Relaxed surfaces of NaSc3S4 (R-3m)

Miller indices refer to the conventional cell with roughly a = 3.7 Å, c = 37.7 Å. A slab's termination, or an adsorbate's site, needn't be the most stable one. Unless it was free, the lattice is the bulk crystal's, which may come from another functional.

A (0 1 -1 11) slab (5 Na, 20 S and 15 Sc atoms), relaxed in r2SCAN with the first 14 atoms held:
40
Lattice="3.7199 0 0 1.86 17.2468 0 0 0 26.1455" pbc="T T F"
Sc 1.86 5.314 10.971
S 3.72 7.138 11.212
Sc 1.86 8.975 11.465
S 3.72 10.743 11.653
Na 1.86 12.834 12.145
S 3.72 14.924 12.636
Sc 1.86 16.693 12.824
S 1.86 1.283 13.078
Sc 3.72 3.107 13.318
S 1.86 4.931 13.559
Sc 3.72 6.769 13.812
S 1.86 8.537 14.001
Na 3.72 10.627 14.492
S 1.86 12.718 14.983
Na 3.72 0.41 7.589
S 1.86 2.268 7.821
S 1.86 5.773 8.265
Sc 3.72 3.97 8.384
S 1.86 9.352 8.746
Sc 3.72 7.501 8.794
S 1.86 12.885 9.107
Sc 3.72 11.178 9.237
Na 3.72 14.892 9.879
S 1.86 17.115 10.213
Sc 1.86 1.698 10.448
S 3.72 3.493 10.801
Sc 3.72 14.543 15.198
S 1.86 16.327 15.348
Sc 1.86 0.813 15.696
S 3.72 2.728 15.863
Sc 1.86 4.628 16.286
S 3.72 6.349 16.37
Na 1.86 8.472 16.964
Sc 1.86 12.261 17.381
S 3.72 10.591 17.484
Sc 1.86 15.983 17.788
S 3.72 14.124 17.877
Sc 3.72 2.323 18.312
S 1.86 0.456 18.373
S 1.86 3.954 18.709

A (0 1 -1 14) slab (5 Na, 20 S and 15 Sc atoms), relaxed in r2SCAN with the first 14 atoms held:
40
Lattice="3.7199 0 0 0 19.5944 0 0 0 25.8205" pbc="T T F"
S 1.86 13.871 11.301
S 0 4.309 11.582
Sc 0 15.665 11.773
Sc 1.86 6.042 11.981
S 1.86 17.398 12.172
S 0 7.836 12.453
Sc 1.86 9.617 12.91
Na 0 19.415 12.91
S 0 11.399 13.368
S 1.86 1.837 13.648
Sc 1.86 13.193 13.839
Sc 0 3.57 14.047
S 0 14.926 14.238
S 1.86 5.364 14.519
S 0 9.448 7.444
Sc 1.86 11.013 8.045
S 0 12.889 8.189
Na 0 5.055 8.942
Sc 1.86 14.548 8.954
S 0 16.386 9.127
S 1.86 6.829 9.485
Sc 0 8.575 9.814
Sc 1.86 18.13 9.829
S 0 0.254 9.926
S 1.86 10.335 10.438
Sc 0 12.162 10.809
Na 1.86 2.149 10.898
Na 1.86 17.085 14.923
Sc 0 7.073 15.012
S 1.86 8.9 15.382
S 0 18.98 15.894
Sc 1.86 1.105 15.991
Sc 0 10.66 16.007
S 1.86 12.406 16.336
S 0 2.849 16.693
Sc 1.86 4.687 16.866
Na 0 14.18 16.879
S 0 6.346 17.631
Sc 1.86 8.222 17.775
S 0 9.787 18.377
